Relaxed crystal structures

Mn2GeSe4 (Pnma), relaxed in r2SCAN:
{"group": "Pnma", "cell": {"a": 13.374, "b": 7.768, "c": 6.326}, "sites": [["Mn", "4a", 0, 0, 0], ["Mn", "4c", 0.231, 0.25, 0.4965], ["Ge", "4c", 0.4119, 0.25, 0.9121], ["Se", "4c", 0.0732, 0.25, 0.7472], ["Se", "4c", 0.4074, 0.25, 0.2823], ["Se", "8d", 0.1686, 0.5128, 0.2459]]}

NiMn2O4 (P4122), relaxed in r2SCAN:
{"group": "P4_122", "cell": {"a": 5.921, "c": 8.308}, "sites": [["Mn", "4a", 0, 0.2494, 0], ["Ni", "4b", 0.5, 0.2471, 0], ["Mn", "4c", 0.2539, 0.2539, 0.375], ["O", "8d", 0.9823, 0.2357, 0.2315], ["O", "8d", 0.5346, 0.2348, 0.2459]]}

CuMn2O4 (P4122), relaxed in r2SCAN:
{"group": "P4_122", "cell": {"a": 5.823, "c": 8.601}, "sites": [["Mn", "4a", 0, 0.2477, 0], ["Cu", "4b", 0.5, 0.2459, 0], ["Mn", "4c", 0.252, 0.252, 0.375], ["O", "8d", 0.9834, 0.2365, 0.2271], ["O", "8d", 0.5405, 0.2349, 0.2592]]}

CuMn2O4 (C2/c), relaxed in r2SCAN:
{"group": "C2/c", "cell": {"a": 8.054, "b": 8.723, "c": 5.719, "beta": 134.34}, "sites": [["Cu", "4e", 0, 0.3677, 0.25], ["Mn", "4a", 0, 0, 0], ["Mn", "4c", 0.25, 0.25, 0], ["O", "8f", 0.0005, 0.2235, 0.9765], ["O", "8f", 0.2211, 0.0001, 0.4688]]}

ZnMn2O4 (I41/a), relaxed in r2SCAN:
{"group": "I4_1/a", "origin": 2, "cell": {"a": 6.083, "c": 8.039}, "sites": [["Zn", "4a", 0, 0.25, 0.125], ["Mn", "8d", 0, 0, 0.5], ["O", "16f", 0.0252, 0.9835, 0.2644]]}

CdMn2O4 (I41/a), relaxed in r2SCAN:
{"group": "I4_1/a", "origin": 2, "cell": {"a": 6.262, "c": 8.453}, "sites": [["Cd", "4a", 0, 0.25, 0.125], ["Mn", "8d", 0, 0, 0.5], ["O", "16f", 0.042, 0.9724, 0.2748]]}

NaMn2O4 (P4122), relaxed in r2SCAN:
{"group": "P4_122", "cell": {"a": 5.866, "c": 8.943}, "sites": [["Mn", "4a", 0, 0.2399, 0], ["Mn", "4b", 0.5, 0.2344, 0], ["Na", "4c", 0.2568, 0.2568, 0.375], ["O", "8d", 0.981, 0.2434, 0.2174], ["O", "8d", 0.5583, 0.2442, 0.2426]]}

NiMn2O4 (P4122), relaxed in HSE06:
{"group": "P4_122", "cell": {"a": 5.946, "c": 8.316}, "sites": [["Mn", "4a", 0, 0.2466, 0], ["Ni", "4b", 0.5, 0.2444, 0], ["Mn", "4c", 0.2552, 0.2552, 0.375], ["O", "8d", 0.9822, 0.2327, 0.229], ["O", "8d", 0.5405, 0.2312, 0.2466]]}

Mn2RuO4 (P41), relaxed in r2SCAN:
{"group": "P4_1", "cell": {"a": 6.149, "c": 8.216}, "sites": [["Mn", "4a", 0.0039, 0.2569, 0], ["Mn", "4a", 0.2321, 0.7552, 0.1219], ["Ru", "4a", 0.2664, 0.4949, 0.7476], ["O", "4a", 0.0215, 0.7304, 0.734], ["O", "4a", 0.0431, 0.2378, 0.7591], ["O", "4a", 0.2407, 0.4751, 0.9973], ["O", "4a", 0.2542, 0.5007, 0.502]]}

MgMn2O4 (P4122), relaxed in r2SCAN:
{"group": "P4_122", "cell": {"a": 5.933, "c": 8.29}, "sites": [["Mn", "4a", 0, 0.2458, 0], ["Mg", "4b", 0.5, 0.2428, 0], ["Mn", "4c", 0.2546, 0.2546, 0.375], ["O", "8d", 0.9836, 0.2328, 0.2299], ["O", "8d", 0.5395, 0.2306, 0.2486]]}
